Relaxed structures: InSnI3

In InSnI3, one I atom in 18 (site 2 of 2) was replaced by S or Br. All runs used one cell of 30 atoms, in which the atoms and the lattice relaxed.

InSnI3 (Cmcm), relaxed in HSE06:
{"group": "Cmcm", "cell": {"a": 4.604, "b": 15.213, "c": 11.771}, "sites": [["I", "4c", 0, 0.0795, 0.75], ["I", "8f", 0, 0.362, 0.5592], ["In", "4c", 0, 0.2514, 0.25], ["Sn", "4a", 0, 0, 0]]}

InSnI3 (Cmcm), relaxed in r2SCAN:
{"group": "Cmcm", "cell": {"a": 4.598, "b": 15.041, "c": 11.766}, "sites": [["I", "4c", 0, 0.0797, 0.75], ["I", "8f", 0, 0.3603, 0.5598], ["In", "4c", 0, 0.2501, 0.25], ["Sn", "4a", 0, 0, 0]]}

S substituting for I (site 2 of 2) in InSnI3 (Cmcm), 1 in 18, spin-polarized, relaxed in HSE06:
30
Lattice="6.8683 -7.606 -0.1751 -6.8683 -7.606 -0.1751 0 -0.2725 -11.8461" pbc="T T T"
Sn 2.289 -7.941 -11.979
I 0.055 -5.87 -11.441
I 4.524 -5.87 -11.441
I -4.579 -5.777 -11.394
In -0.087 -11.64 -9.473
In -2.203 -4.034 -9.298
I 2.289 -9.131 -9.097
I -2.411 -9.12 -9.034
I 0.121 -1.514 -8.858
In 2.289 -3.429 -7.457
I -4.579 -5.636 -6.948
I 0.098 -5.429 -6.745
I 4.481 -5.429 -6.745
Sn -6.595 -7.884 -6.142
Sn -2.563 -7.884 -6.142
Sn 2.289 -7.783 -6.074
S -4.579 -9.482 -5.552
I 0.019 -9.805 -5.337
I 4.56 -9.805 -5.337
I 0.053 -14.079 -3.333
In -2.28 -11.609 -3.162
I 2.289 -6.604 -3.198
I -2.342 -6.473 -3.158
In 2.289 -11.359 -3.081
In -0.009 -4.003 -2.987
I -4.579 -9.674 -1.134
I -0.102 -9.807 -0.906
I 4.681 -9.807 -0.906
Sn -6.829 -7.627 -0.329
Sn -2.328 -7.627 -0.329

S substituting for I (site 2 of 2) in InSnI3 (Cmcm), 1 in 18, spin-polarized, relaxed in PBEsol:
30
Lattice="6.6975 -7.3538 -0.1662 -6.6975 -7.3538 -0.1662 0 -0.2579 -11.5268" pbc="T T T"
I 0.058 -5.614 -11.063
I 4.407 -5.614 -11.063
I -4.465 -5.524 -11.056
In -0.069 -11.34 -9.181
In -2.164 -3.986 -9.015
I 2.233 -8.881 -8.839
I -2.351 -8.849 -8.806
I 0.119 -1.495 -8.64
In 2.233 -3.298 -7.195
I -4.465 -5.355 -6.723
I 0.009 -5.346 -6.631
I 4.456 -5.346 -6.631
Sn 2.233 -7.551 -5.982
Sn -6.485 -7.581 -5.876
Sn -2.446 -7.581 -5.876
I -0.018 -9.564 -5.226
I 4.483 -9.564 -5.226
S -4.465 -9.231 -5.189
I -0.017 -13.535 -3.254
In -2.352 -11.013 -3.201
I 2.233 -6.315 -3.12
I -2.215 -6.182 -3.088
In 2.233 -10.994 -3.029
In 0.119 -3.659 -3.034
I -4.465 -9.434 -1.054
I -0.092 -9.535 -0.945
I 4.557 -9.535 -0.945
Sn -2.232 -7.375 -0.259
Sn 2.233 -7.423 -0.192
Sn 0 -0.021 -0.093

S substituting for I (site 2 of 2) in InSnI3 (Cmcm), 1 in 18, spin-polarized, relaxed in r2SCAN:
30
Lattice="6.8566 -7.4969 -0.0898 -6.8566 -7.4969 -0.0898 0 -0.137 -11.7964" pbc="T T T"
Sn 2.286 -7.676 -11.847
I 0.086 -5.625 -11.228
I 4.485 -5.625 -11.228
I -4.571 -5.506 -11.24
In -0.065 -11.406 -9.221
In -2.22 -3.91 -9.131
I 2.286 -8.905 -8.953
I -2.406 -8.895 -8.927
I 0.12 -1.398 -8.837
In 2.286 -3.331 -7.473
I -4.571 -5.446 -6.792
I 0.092 -5.317 -6.666
I 4.479 -5.317 -6.666
Sn -6.59 -7.715 -6.005
Sn -2.552 -7.715 -6.005
Sn 2.286 -7.627 -5.977
S -4.571 -9.339 -5.427
I -0.002 -9.661 -5.259
I 4.573 -9.661 -5.259
I 0.016 -13.821 -3.149
In -2.32 -11.316 -3.149
I 2.286 -6.464 -3.071
I -2.302 -6.324 -3.059
In 0.035 -3.819 -3.059
In 2.286 -11.159 -2.969
I -4.571 -9.54 -1.028
I -0.13 -9.691 -0.833
I 4.701 -9.691 -0.833
Sn -6.844 -7.497 -0.225
Sn -2.299 -7.497 -0.225

Br substituting for I (site 2 of 2) in InSnI3 (Cmcm), 1 in 18, relaxed in HSE06:
30
Lattice="6.8813 -7.5925 0.0342 -6.8813 -7.5925 0.0342 0 0.0539 -11.7727" pbc="T T T"
Sn 0.013 0.01 -11.754
Sn -2.307 -7.582 -11.72
Sn 2.294 -7.614 -11.691
I 0.06 -5.513 -10.984
I 4.528 -5.513 -10.984
I -4.588 -5.442 -11.022
In -2.267 -3.739 -8.866
In -0.027 -11.331 -8.832
I -2.326 -8.763 -8.782
I 2.294 -8.787 -8.801
In 2.294 -3.805 -8.821
I 0.032 -1.17 -8.817
I -4.588 -5.429 -6.542
I -0.019 -5.412 -6.485
I 4.607 -5.412 -6.485
Sn -6.812 -7.552 -5.819
Sn -2.363 -7.552 -5.819
Sn 2.294 -7.543 -5.803
I 0.02 -9.633 -5.134
I 4.567 -9.633 -5.134
Br -4.588 -9.396 -5.145
In 0.013 -3.822 -3.175
In -2.307 -11.414 -3.141
I -0.013 -13.932 -2.856
In 2.294 -11.357 -2.859
I 2.294 -6.417 -2.905
I -2.281 -6.34 -2.89
I -4.588 -9.679 -0.698
I -0.073 -9.76 -0.647
I 4.661 -9.76 -0.647

Br substituting for I (site 2 of 2) in InSnI3 (Cmcm), 1 in 18, relaxed in PBEsol:
30
Lattice="6.7421 -7.3194 0.0237 -6.7421 -7.3194 0.0237 0 0.0368 -11.5151" pbc="T T T"
Sn 2.247 -7.375 -11.485
Sn -2.254 -7.331 -11.477
Sn 0.006 -0.012 -11.501
I -4.495 -5.225 -10.777
I 0.031 -5.282 -10.748
I 4.463 -5.282 -10.748
In -2.231 -3.692 -8.661
In -0.016 -11.012 -8.637
I -2.278 -8.506 -8.586
I 2.247 -8.513 -8.602
In 2.247 -3.743 -8.649
I 0.031 -1.187 -8.61
I -4.495 -5.162 -6.422
I -0.031 -5.161 -6.384
I 4.526 -5.161 -6.384
Sn -6.689 -7.288 -5.693
Sn -2.3 -7.288 -5.693
Sn 2.247 -7.256 -5.717
I 0.023 -9.339 -5.025
I 4.472 -9.339 -5.025
Br -4.495 -9.154 -4.973
In -2.305 -10.875 -3.05
In 0.057 -3.556 -3.074
In 2.247 -10.917 -2.864
I -0.045 -13.391 -2.802
I -2.203 -6.071 -2.825
I 2.247 -6.124 -2.834
I -0.052 -9.484 -0.686
I 4.546 -9.484 -0.686
I -4.495 -9.448 -0.696

Br substituting for I (site 2 of 2) in InSnI3 (Cmcm), 1 in 18, relaxed in r2SCAN:
30
Lattice="6.8713 -7.4922 0.0306 -6.8713 -7.4922 0.0306 0 0.0477 -11.7703" pbc="T T T"
Sn 0.01 0.019 -11.761
Sn -2.301 -7.474 -11.73
Sn 2.29 -7.508 -11.704
I 0.058 -5.404 -10.993
I 4.523 -5.404 -10.993
I -4.581 -5.335 -11.025
In -0.021 -11.203 -8.815
I 2.29 -8.675 -8.794
I -2.317 -8.648 -8.78
In 2.29 -3.767 -8.8
In -2.269 -3.711 -8.846
I 0.027 -1.156 -8.81
I -4.581 -5.346 -6.556
I -0.013 -5.329 -6.496
I 4.594 -5.329 -6.496
Sn -6.805 -7.474 -5.827
Sn -2.356 -7.474 -5.827
Sn 2.29 -7.451 -5.813
Br -4.581 -9.339 -5.16
I 0.015 -9.548 -5.134
I 4.566 -9.548 -5.134
In 0.027 -3.739 -3.154
In -2.318 -11.232 -3.124
I -0.018 -13.749 -2.861
In 2.29 -11.2 -2.851
I -2.272 -6.257 -2.891
I 2.29 -6.335 -2.899
I -4.581 -9.574 -0.711
I -0.074 -9.648 -0.668
I 4.655 -9.648 -0.668
